Relaxed structures from a DFT study of In on Ga's site at the I1 stacking fault on (0001) in GaN (P63mc)

They can include metastable forms and reference structures, such as a clean host or a free molecule. Learned potentials proposed many of the starting structures, and made any amorphous part.

A guest at one site (Ga107InN108), relaxed in r2SCAN:
216
Lattice="9.551 -5.5143 0 0 11.0286 0 -1.5918 0.9191 23.3344" pbc="T T T"
Ga 7.956 -2.755 0.002
Ga 0.002 0.001 -0.001
Ga 3.183 -0.021 0.037
Ga 6.364 0.001 -0.001
Ga 9.547 0.001 0.002
Ga 1.574 2.767 0.037
Ga 4.793 2.767 0.037
Ga 7.962 2.759 0.002
Ga 3.183 5.511 0
Ga 6.37 5.515 0.002
Ga 1.592 8.267 0.002
Ga 4.775 8.267 0.002
N 7.957 -2.757 1.954
N 0.001 0 1.954
N 3.183 -0.013 1.981
N 6.366 0 1.954
N 1.581 2.763 1.981
N 4.786 2.763 1.981
N 7.96 2.758 1.954
N -0.002 5.515 1.954
N 3.183 5.513 1.954
N 6.368 5.515 1.954
N 1.591 8.269 1.954
N 4.775 8.269 1.954
Ga 6.367 -3.677 2.594
Ga 4.78 -0.924 2.603
Ga 7.958 -0.919 2.594
Ga -0.007 1.836 2.603
Ga 3.183 1.838 2.593
Ga 6.373 1.836 2.603
Ga 1.59 4.601 2.603
Ga 4.777 4.601 2.603
Ga 7.96 4.595 2.594
Ga 0 7.352 2.594
Ga 3.183 7.351 2.594
Ga 1.587 10.105 2.603
N 6.367 -3.677 4.546
N 7.959 -0.92 4.546
N 3.183 1.838 4.548
N 7.959 4.595 4.546
N 0 7.352 4.546
N 3.183 7.352 4.546
N 4.778 -0.921 4.553
N -0.003 1.836 4.553
N 6.37 1.836 4.553
N 1.592 4.598 4.553
N 4.775 4.598 4.553
N 1.589 10.108 4.553
Ga 7.958 -2.757 5.187
Ga 3.183 0 5.185
Ga 6.369 -0.001 5.189
Ga 1.591 2.757 5.185
Ga 4.775 2.757 5.185
Ga 7.96 2.757 5.187
Ga -0.001 5.515 5.187
Ga 3.183 5.516 5.189
Ga 6.368 5.515 5.187
Ga 1.591 8.27 5.187
Ga 4.775 8.27 5.187
Ga -0.002 11.027 5.189
N 7.958 -2.757 7.138
N -0.001 0 7.139
N 3.183 0 7.137
N 6.368 -0.001 7.139
N 1.591 2.757 7.137
N 4.775 2.757 7.137
N 7.96 2.757 7.138
N -0.001 5.514 7.138
N 3.183 5.514 7.139
N 6.368 5.514 7.138
N 1.592 8.27 7.138
N 4.775 8.27 7.138
Ga 6.367 -3.676 7.776
Ga 1.592 -0.919 7.775
Ga 4.775 -0.919 7.775
Ga 7.959 -0.92 7.777
Ga 0 1.838 7.776
Ga 3.183 1.838 7.775
Ga 6.367 1.838 7.775
Ga 1.591 4.595 7.776
Ga 4.775 4.595 7.775
Ga 7.959 4.595 7.777
Ga 0 7.352 7.776
Ga 3.183 7.352 7.777
N 6.368 -3.676 9.727
N 1.592 -0.919 9.726
N 4.774 -0.919 9.726
N 7.959 -0.919 9.727
N 0 1.838 9.728
N 3.183 1.838 9.727
N 6.367 1.838 9.726
N 1.591 4.595 9.728
N 4.775 4.595 9.726
N 7.96 4.595 9.727
N 0 7.351 9.727
N 3.184 7.351 9.727
Ga 4.775 -2.757 10.362
Ga 7.959 -2.757 10.364
Ga 0.001 0 10.364
Ga 3.183 0 10.363
Ga 6.367 0 10.361
Ga 1.592 2.757 10.365
Ga 4.775 2.757 10.363
Ga 7.959 2.757 10.362
Ga 0 5.513 10.364
Ga 3.184 5.513 10.364
Ga 6.367 5.514 10.362
Ga 1.592 8.271 10.362
N 4.775 -2.757 12.314
N 7.96 -2.757 12.317
N 0.001 0 12.317
N 3.182 0 12.317
N 6.367 0 12.313
N 1.592 2.757 12.319
N 4.775 2.758 12.317
N 7.959 2.757 12.314
N -0.001 5.513 12.317
N 3.184 5.513 12.317
N 6.367 5.514 12.313
N 1.592 8.271 12.313
Ga 6.366 -1.837 12.955
Ga 1.592 0.92 12.961
Ga 4.776 0.918 12.954
Ga 7.958 0.919 12.955
Ga 0.001 3.675 12.961
Ga 3.183 3.675 12.961
Ga 6.368 3.677 12.955
Ga 1.592 6.434 12.955
Ga 4.776 6.433 12.955
Ga 7.958 6.432 12.954
Ga 0 9.189 12.955
Ga 3.183 9.189 12.955
N 6.365 -1.837 14.905
N 1.592 0.919 14.915
N 4.778 0.917 14.903
N 7.956 0.92 14.905
N 0 3.676 14.915
N 3.183 3.676 14.914
N 6.369 3.678 14.905
N 1.592 6.436 14.904
N 4.778 6.434 14.905
N 7.957 6.432 14.904
N 0 9.187 14.905
N 3.183 9.187 14.905
Ga 4.775 -2.757 15.546
Ga 7.953 -2.76 15.541
Ga 3.189 -0.004 15.541
Ga 6.367 -0.001 15.548
Ga 4.781 2.754 15.541
Ga 7.959 2.757 15.546
Ga -0.001 5.52 15.541
Ga 3.184 5.52 15.541
Ga 6.367 5.514 15.548
Ga 1.592 8.272 15.548
Ga -0.005 11.025 15.541
Ga 1.592 2.757 15.559
N 4.775 -2.757 17.496
N 7.946 -2.763 17.488
N 3.194 -0.009 17.488
N 6.367 0 17.501
N 1.592 2.757 17.525
N 4.788 2.752 17.488
N 7.959 2.757 17.496
N -0.002 5.528 17.488
N 3.186 5.528 17.488
N 6.367 5.514 17.501
N 1.592 8.271 17.501
N -0.011 11.02 17.488
Ga 7.959 -4.595 18.14
Ga 6.361 -1.837 18.14
Ga 1.592 0.888 18.114
Ga 4.775 0.919 18.14
Ga 7.955 0.923 18.14
Ga -0.027 3.691 18.114
Ga 3.21 3.691 18.114
Ga 6.373 3.677 18.14
Ga 1.592 6.433 18.14
Ga 4.779 6.437 18.14
Ga -0.002 9.185 18.141
Ga 3.185 9.185 18.141
N 1.591 0.768 20.044
N -0.132 3.752 20.044
N 3.315 3.752 20.044
N 7.966 -4.591 20.097
N 6.341 -1.829 20.093
N 4.768 0.923 20.097
N 7.937 0.937 20.093
N 6.393 3.685 20.093
N 1.591 6.424 20.097
N 4.797 6.451 20.093
N -0.005 9.163 20.093
N 3.188 9.163 20.093
Ga 4.775 -2.757 20.742
Ga 7.92 -2.749 20.736
Ga 3.195 -0.038 20.736
Ga 6.361 0.003 20.736
In 1.592 2.758 20.733
Ga 4.815 2.765 20.736
Ga 7.959 2.757 20.742
Ga -0.027 5.544 20.736
Ga 3.21 5.544 20.736
Ga 6.373 5.518 20.736
Ga 1.591 8.264 20.736
Ga -0.013 10.991 20.736
N 4.775 -2.757 22.696
N 7.957 -2.755 22.693
N 3.182 -0.003 22.693
N 6.365 0.001 22.692
N 4.777 2.759 22.693
N 7.959 2.757 22.696
N -0.003 5.514 22.693
N 3.186 5.514 22.693
N 6.369 5.515 22.692
N 1.591 8.269 22.692
N 0.001 11.026 22.693
N 1.591 2.757 22.849

A guest at one site (Ga107InN108), relaxed in r2SCAN:
216
Lattice="9.551 -5.5143 0 0 11.0286 0 -1.5918 0.9191 23.3344" pbc="T T T"
Ga 6.367 0 -0.001
Ga 3.183 5.514 -0.001
N 4.777 -2.759 1.95
N 4.773 2.756 1.95
N 0 5.517 1.95
N 7.96 -2.755 1.951
N 3.185 -0.003 1.951
N 6.367 0 1.953
N 1.59 2.759 1.951
N 7.956 2.757 1.951
N 3.183 5.514 1.953
N 6.366 5.512 1.951
N 1.594 8.271 1.951
N 0 0 2.106
Ga 6.369 -3.678 2.592
Ga 1.609 -0.929 2.629
Ga 4.778 -0.921 2.594
Ga 7.959 -0.916 2.594
Ga 3.181 1.837 2.592
Ga 6.364 1.836 2.594
Ga 0 1.858 2.629
Ga 1.591 4.599 2.594
Ga 4.772 4.593 2.594
Ga 7.941 4.585 2.629
Ga 0 7.355 2.592
Ga 3.187 7.351 2.594
N 6.368 -3.677 4.546
N 4.777 -0.92 4.546
N 7.959 -0.918 4.546
N 3.182 1.837 4.546
N 6.366 1.837 4.546
N 1.592 4.597 4.546
N 4.774 4.594 4.546
N 0 7.354 4.546
N 3.185 7.351 4.546
N 1.602 -0.925 4.573
N 0 1.85 4.573
N 7.948 4.589 4.573
Ga 4.776 -2.758 5.186
Ga 7.955 -2.753 5.196
Ga 0 0 5.185
Ga 3.19 0.001 5.196
Ga 6.367 0 5.186
Ga 1.596 2.761 5.196
Ga 4.775 2.756 5.186
Ga 7.957 2.751 5.196
Ga 0 5.515 5.186
Ga 3.183 5.514 5.186
Ga 6.361 5.515 5.196
Ga 1.593 8.265 5.196
N 4.775 -2.757 7.138
N 7.956 -2.756 7.145
N 0 0 7.14
N 3.186 0.001 7.145
N 6.367 0 7.138
N 1.594 2.758 7.145
N 4.776 2.757 7.138
N 7.959 2.754 7.145
N 0 5.513 7.138
N 3.183 5.514 7.138
N 6.364 5.516 7.145
N 1.591 8.268 7.145
Ga 6.365 -3.675 7.782
Ga 1.591 -0.919 7.777
Ga 4.777 -0.92 7.779
Ga 7.959 -0.918 7.78
Ga 0 1.838 7.777
Ga 3.185 1.839 7.782
Ga 6.366 1.837 7.779
Ga 1.592 4.596 7.779
Ga 4.774 4.594 7.78
Ga 7.959 4.595 7.777
Ga 0 7.35 7.782
Ga 3.185 7.351 7.779
N 6.367 -3.676 9.732
N 1.592 -0.919 9.729
N 4.776 -0.92 9.73
N 7.959 -0.919 9.73
N 0 1.838 9.729
N 3.184 1.838 9.732
N 6.367 1.837 9.73
N 1.592 4.596 9.73
N 4.775 4.595 9.73
N 7.959 4.595 9.729
N 0 7.351 9.732
N 3.184 7.352 9.73
Ga 4.775 -2.758 10.368
Ga 7.959 -2.757 10.366
Ga 0 0 10.365
Ga 3.183 -0.001 10.366
Ga 6.367 -0.001 10.367
Ga 1.591 2.757 10.366
Ga 4.776 2.757 10.367
Ga 7.959 2.757 10.366
Ga 0 5.514 10.367
Ga 3.184 5.514 10.367
Ga 6.367 5.514 10.366
Ga 1.592 8.271 10.366
N 4.776 -2.758 12.32
N 7.959 -2.758 12.32
N -0.001 0 12.319
N 3.183 0 12.318
N 6.367 -0.001 12.319
N 1.591 2.757 12.319
N 4.776 2.757 12.32
N 7.959 2.757 12.319
N 0 5.513 12.32
N 3.184 5.514 12.319
N 6.367 5.514 12.32
N 1.591 8.271 12.318
Ga 7.959 -4.596 12.961
Ga 3.183 -1.838 12.958
Ga 6.368 -1.839 12.961
Ga 1.591 0.918 12.96
Ga 4.775 0.919 12.959
Ga 7.959 0.919 12.958
Ga -0.001 3.675 12.961
Ga 3.183 3.676 12.958
Ga 6.367 3.677 12.961
Ga 1.592 6.433 12.959
Ga 4.776 6.433 12.961
Ga 0 9.191 12.96
N 7.959 -4.596 14.913
N 3.183 -1.838 14.908
N 6.368 -1.839 14.912
N 1.591 0.918 14.911
N 4.775 0.919 14.909
N 7.959 0.919 14.908
N -0.001 3.676 14.912
N 3.183 3.676 14.908
N 6.367 3.677 14.912
N 1.592 6.433 14.909
N 4.776 6.432 14.912
N 0 9.191 14.911
Ga 4.774 -2.757 15.546
Ga 3.184 -0.001 15.547
Ga 6.367 0.001 15.547
Ga 1.592 2.757 15.546
Ga 4.774 2.757 15.547
Ga 7.959 2.756 15.546
Ga -0.001 5.515 15.547
Ga 3.183 5.513 15.547
Ga 1.593 8.271 15.547
Ga 7.959 -2.758 15.553
Ga -0.001 0 15.552
Ga 6.368 5.514 15.553
N 4.773 -2.756 17.495
N 7.959 -2.758 17.506
N -0.001 0 17.506
N 3.185 -0.002 17.497
N 6.368 0.002 17.497
N 1.594 2.758 17.495
N 4.773 2.756 17.497
N 7.959 2.754 17.495
N -0.001 5.517 17.497
N 3.181 5.512 17.497
N 6.368 5.514 17.506
N 1.594 8.27 17.497
Ga 3.183 -1.838 18.14
Ga 6.362 -1.835 18.133
Ga 1.597 0.921 18.133
Ga 4.775 0.919 18.138
Ga 7.959 0.918 18.14
Ga 0.005 3.68 18.133
Ga 3.184 3.676 18.14
Ga 6.367 3.67 18.133
Ga 1.592 6.433 18.138
Ga 4.77 6.436 18.133
Ga 0 9.184 18.133
Ga 7.959 -4.596 18.151
N 7.959 -4.595 20.117
N 3.183 -1.838 20.093
N 6.356 -1.83 20.08
N 1.604 0.924 20.08
N 4.775 0.919 20.088
N 7.959 0.918 20.093
N 0.011 3.685 20.08
N 3.184 3.676 20.093
N 6.365 3.662 20.08
N 1.592 6.433 20.088
N 4.762 6.438 20.08
N 0.002 9.176 20.08
Ga 4.776 -2.758 20.732
Ga 7.959 -2.727 20.705
Ga 0.026 -0.016 20.705
Ga 3.189 -0.001 20.732
Ga 6.365 0.005 20.732
Ga 1.591 2.757 20.732
Ga 4.771 2.752 20.732
Ga 7.959 2.757 20.732
Ga 0.002 5.52 20.732
Ga 3.178 5.513 20.732
Ga 6.341 5.499 20.705
Ga 1.595 8.267 20.732
N 7.959 -2.605 22.636
N 0.131 -0.076 22.636
N 6.236 5.438 22.636
N 4.783 -2.762 22.689
N 3.21 -0.01 22.685
N 6.362 0.027 22.685
N 4.754 2.739 22.685
N 1.584 2.753 22.689
N 7.959 2.766 22.689
N 0.005 5.542 22.685
N 3.157 5.505 22.685
N 1.613 8.253 22.685
Ga 3.19 -1.842 23.328
Ga 6.355 -1.8 23.328
In -1.592 0.919 23.325
Ga 1.631 0.911 23.328
Ga 6.34 3.646 23.328
Ga 0.012 3.714 23.328
Ga 3.177 3.672 23.328
Ga -1.592 6.44 23.328
Ga 4.736 6.425 23.328
Ga 0.026 9.161 23.328
